Relaxed structures: F-43m GaP(110) on R-3 TiNb3O6(10-11)

2 cells of GaP(110) on 1 of TiNb3O6(10-11), with [1-1-2] along [1-10-1]; the film is strained by +2.8% and −2.2% in the plane and +0.5% along its normal. The learned potential PET-MAD placed the film on the substrate, for up to three pairs of terminations. DFT then relaxed up to 6 Å on each side of the interface, with the rest of the substrate held and the rest of the film rigid, and the same atoms of each slab alone.

The interface (20 Ga, 24 Nb, 48 O, 20 P and 8 Ti atoms), relaxed in r2SCAN+rVV10:
120
Lattice="6.6211 0 0 1.9035 6.3415 0 0 0 56" pbc="T T F"
O 1.625 0.918 6.501
O 4.371 2.261 6.946
Nb 2.299 2.566 7.26
O 7.024 3.34 7.502
Ti 5.228 3.79 7.702
O 3.219 4.379 7.872
O 5.484 5.669 7.971
Nb 1.663 0.123 8.273
Nb 4.212 1.126 8.728
O 6.366 0.586 8.869
O 5.064 3.034 9.415
Nb 7.215 2.46 9.463
Nb 3.054 3.518 9.853
O 7.782 4.29 10.167
O 3.457 5.619 10.34
O 4.437 0.357 10.663
Ti 8.093 6.026 10.795
Nb 2.516 1.01 10.908
O 0.473 1.513 11.287
O 3.21 2.823 11.755
O 8.212 5.673 12.631
O 2.437 0.65 13.104
Nb 0.383 1.143 13.457
Ti 3.346 2.489 13.595
O 5.096 1.821 13.68
O 1.324 2.892 14.038
O 3.626 4.232 14.226
Nb 1.692 5.005 14.553
Nb 4.238 6.041 14.938
O 6.368 5.482 15.071
O 3.15 1.599 15.497
Nb 5.28 1.039 15.63
Nb 1.205 2.076 16.014
O 5.891 2.848 16.341
O 1.573 4.189 16.529
O 4.422 5.259 16.887
Ti 6.172 4.591 16.973
Nb 2.513 5.938 17.11
O 5.178 0.088 17.464
O 1.306 1.407 17.936
O 6.308 4.258 18.813
O 2.437 5.576 19.285
Nb 7.004 6.068 19.639
Ti 1.442 1.073 19.776
O 3.193 0.405 19.862
O 6.041 1.475 20.22
O 1.723 2.816 20.408
Nb 6.409 3.589 20.735
Nb 2.335 4.625 21.119
O 4.464 4.066 21.252
O 1.246 0.182 21.678
Nb 5.28 5.965 21.811
Nb 5.922 0.66 22.196
O 3.988 1.432 22.522
O 6.291 2.773 22.711
O 2.518 3.843 23.069
Ti 4.268 3.175 23.154
Nb 7.231 4.522 23.292
O 5.178 5.014 23.645
O 7.927 6.332 24.117
O 4.404 2.841 24.994
O 7.152 4.158 25.47
Nb 5.11 4.659 25.825
O 3.186 5.313 26.027
Ti 8.064 5.987 25.956
O 4.155 0.053 26.393
O 6.46 1.394 26.594
Nb 4.555 2.145 26.898
O 2.534 2.604 27.312
Nb 7.038 3.228 27.313
O 7.872 5.105 27.87
Nb 3.384 4.553 27.984
Nb 5.92 5.559 28.428
O 2.1 0.01 28.688
O 4.384 1.329 28.81
Ti 2.331 1.846 29.037
O 7.203 2.397 29.3
Nb 5.279 3.094 29.55
O 3.216 3.437 29.676
O 5.955 4.904 30.338
P 2.32 5.269 31.79
P 4.577 1.876 31.864
Ga 6.661 5.781 31.958
Ga 2.572 3.037 32.324
P 5.452 5.067 33.844
Ga 3.223 5.914 33.831
P 1.211 1.947 33.872
Ga 5.585 2.699 33.855
P 4.519 1.905 35.795
Ga 2.299 2.748 35.818
P 2.173 5.114 35.791
Ga 6.549 5.873 35.778
P 1.211 1.921 37.724
Ga 5.6 2.725 37.724
P 5.474 5.092 37.724
Ga 3.241 5.895 37.724
P 4.522 1.921 39.655
Ga 2.289 2.725 39.655
P 2.163 5.092 39.655
Ga 6.551 5.895 39.655
P 1.211 1.921 41.585
Ga 5.6 2.725 41.585
P 5.474 5.092 41.585
Ga 3.241 5.895 41.585
P 4.522 1.921 43.516
Ga 2.289 2.725 43.516
P 2.163 5.092 43.516
Ga 6.551 5.895 43.516
Ga 5.614 2.731 45.421
Ga 3.255 5.902 45.421
P 1.232 1.933 45.459
P 5.494 5.104 45.459
P 4.528 1.917 47.357
Ga 2.294 2.718 47.442
P 2.169 5.088 47.357
Ga 6.556 5.889 47.442
Ga 5.905 2.944 48.921
Ga 3.546 6.115 48.921
P 1.352 2.018 49.506
P 5.614 5.189 49.506

The strained slab of F-43m GaP(110) alone (20 Ga and 20 P atoms), relaxed in r2SCAN+rVV10:
40
Lattice="6.6211 0 0 1.9035 6.3415 0 0 0 32" pbc="T T F"
P 4.705 2.025 7.116
P 2.345 5.194 7.117
Ga 2.638 2.949 7.698
Ga 6.901 6.121 7.697
Ga 5.648 2.73 9.175
Ga 3.288 5.9 9.176
P 1.258 1.927 9.26
P 5.52 5.098 9.26
P 4.582 1.943 11.158
Ga 2.345 2.741 11.196
P 2.222 5.113 11.159
Ga 6.607 5.912 11.197
P 1.248 1.933 13.102
Ga 5.636 2.736 13.102
P 5.51 5.104 13.102
Ga 3.277 5.907 13.102
P 4.559 1.933 15.033
Ga 2.326 2.736 15.033
P 2.2 5.104 15.033
Ga 6.588 5.907 15.033
P 1.248 1.933 16.963
Ga 5.636 2.736 16.964
P 5.51 5.104 16.963
Ga 3.277 5.907 16.964
P 4.559 1.933 18.894
Ga 2.326 2.736 18.894
P 2.2 5.104 18.894
Ga 6.588 5.907 18.894
P 1.268 1.944 20.837
Ga 5.651 2.743 20.799
P 5.53 5.115 20.837
Ga 3.292 5.913 20.799
P 4.564 1.929 22.735
P 2.206 5.099 22.735
Ga 2.331 2.73 22.821
Ga 6.593 5.901 22.821
Ga 5.942 2.956 24.299
Ga 3.583 6.127 24.299
P 1.389 2.03 24.884
P 5.651 5.201 24.884
